Relaxed structures from a DFT study of Ruddlesden-Popper Ca3Zr2O7; (001) film at -2% biaxial strain

They can include metastable forms, forms that only their symmetry keeps from distorting, and reference structures, such as a clean host or a free molecule. Many lattices were held, and may come from another functional. Learned potentials proposed many of the starting structures, and made any amorphous part.

A crystal, started in the Ruddlesden–Popper n = 2 structure (Ca3Zr2O7), relaxed in PBEsol while clamped as a (001) film:
{"group": "Cmc2_1", "cell": {"a": 20.066, "b": 5.575, "c": 5.575}, "sites": [["Ca", "4a", 0, 0.2443, 0.4479], ["Ca", "8b", 0.1939, 0.2406, 0.5451], ["O", "4a", 0, 0.3523, 0.0347], ["O", "8b", 0.0793, 0.0611, 0.6824], ["O", "8b", 0.1222, 0.4423, 0.3006], ["O", "8b", 0.2008, 0.1547, 0.9535], ["Zr", "8b", 0.1011, 0.2504, 0.9954]]}

A crystal, started in the Ruddlesden–Popper n = 2 structure (Ca3Zr2O7), relaxed in r2SCAN+rVV10 while clamped as a (001) film:
{"group": "Cmc2_1", "cell": {"a": 20.119, "b": 5.586, "c": 5.586}, "sites": [["Ca", "4a", 0, 0.2431, 0.4471], ["Ca", "8b", 0.1939, 0.2414, 0.5449], ["O", "4a", 0, 0.3527, 0.0338], ["O", "8b", 0.0792, 0.0601, 0.6834], ["O", "8b", 0.122, 0.4425, 0.3001], ["O", "8b", 0.2008, 0.1554, 0.9543], ["Zr", "8b", 0.101, 0.2507, 0.9951]]}

A crystal, started in the Ruddlesden–Popper n = 2 structure (Ca3Zr2O7), relaxed in LDA while clamped as a (001) film:
{"group": "Cmc2_1", "cell": {"a": 19.852, "b": 5.525, "c": 5.525}, "sites": [["Ca", "4a", 0, 0.2429, 0.4455], ["Ca", "8b", 0.1942, 0.2423, 0.5472], ["O", "4a", 0, 0.3558, 0.0361], ["O", "8b", 0.0786, 0.0616, 0.682], ["O", "8b", 0.1233, 0.4423, 0.3006], ["O", "8b", 0.2011, 0.1512, 0.9523], ["Zr", "8b", 0.1012, 0.2503, 0.9953]]}
